Relaxed structures from a DFT study of the etch step (*Ge)2GeCl2 → the surface without it + GeCl2(g) (GeCl2 leaving; once the site has reacted with 1 Cl2) on Ge(100)-(2×1), with one Cl on each dimer atom

They can include metastable forms and reference structures, such as a clean host or a free molecule. Learned potentials proposed many of the starting structures, and made any amorphous part.

A slab (Cl8Ge55H16), relaxed in r2SCAN+rVV10 with the first 32 atoms held:
79
Lattice="11.3135 0 0 0 11.3135 0 0 0 27.5" pbc="T T F"
H 3.676 0.848 6.005
H 9.331 0.846 6
H 4.809 1.98 6.005
H 10.467 1.982 6
H 0.846 3.674 6
H 6.505 3.676 6.005
H 1.982 4.811 6
H 7.637 4.809 6.005
H 3.674 6.503 6
H 9.333 6.505 6.005
H 4.811 7.639 6
H 10.465 7.637 6.005
H 0.848 9.333 6.005
H 6.503 9.331 6
H 1.98 10.465 6.005
H 7.639 10.467 6
Ge 2.828 0 6.937
Ge 8.485 0 6.937
Ge 0 2.828 6.937
Ge 5.657 2.828 6.937
Ge 2.828 5.657 6.937
Ge 8.485 5.657 6.937
Ge 0 8.485 6.937
Ge 5.657 8.485 6.937
Ge 1.414 1.414 8.351
Ge 7.071 1.414 8.351
Ge 4.243 4.243 8.351
Ge 9.899 4.243 8.351
Ge 1.414 7.071 8.351
Ge 7.071 7.071 8.351
Ge 4.243 9.899 8.351
Ge 9.899 9.899 8.351
Ge 8.531 2.783 9.739
Ge 11.3 0.014 9.756
Ge 2.822 2.843 9.752
Ge 0.01 5.638 9.783
Ge 5.625 5.688 9.752
Ge 2.822 8.492 9.752
Ge 8.47 8.491 9.752
Ge 5.675 11.304 9.783
Ge 7.091 4.223 11.019
Ge 4.249 1.449 11.137
Ge 9.864 7.064 11.137
Ge 1.399 9.915 11.129
Ge 9.921 1.393 11.246
Ge 1.442 4.226 11.236
Ge 4.208 7.107 11.212
Ge 7.088 9.871 11.236
Ge 2.821 0.037 12.504
Ge 5.696 2.918 12.481
Ge 8.395 5.618 12.481
Ge 11.277 8.492 12.504
Ge 0.048 2.801 12.688
Ge 2.859 5.653 12.68
Ge 5.662 8.454 12.681
Ge 8.512 11.265 12.688
Ge 7.012 1.442 13.925
Ge 9.872 4.302 13.925
Ge 4.624 4.526 14.022
Ge 6.786 6.688 14.022
Ge 1.336 7.1 13.982
Ge 4.214 9.978 13.982
Ge 1.546 1.417 14.103
Ge 9.897 9.767 14.104
Ge 5.162 0.565 15.241
Ge 10.749 6.152 15.241
Ge 2.373 8.941 15.199
Ge 3.541 2.528 15.258
Ge 8.396 2.918 15.263
Ge 8.787 7.775 15.26
Ge 0.594 10.719 15.342
Cl 9.592 1.721 16.595
Cl 7.158 4.156 16.558
Cl 5.767 0.068 17.246
Cl 11.248 5.545 17.246
Cl 3.004 8.31 17.163
Cl 2.995 2.893 17.308
Cl 8.422 8.322 17.31
Cl 0.427 10.885 17.486
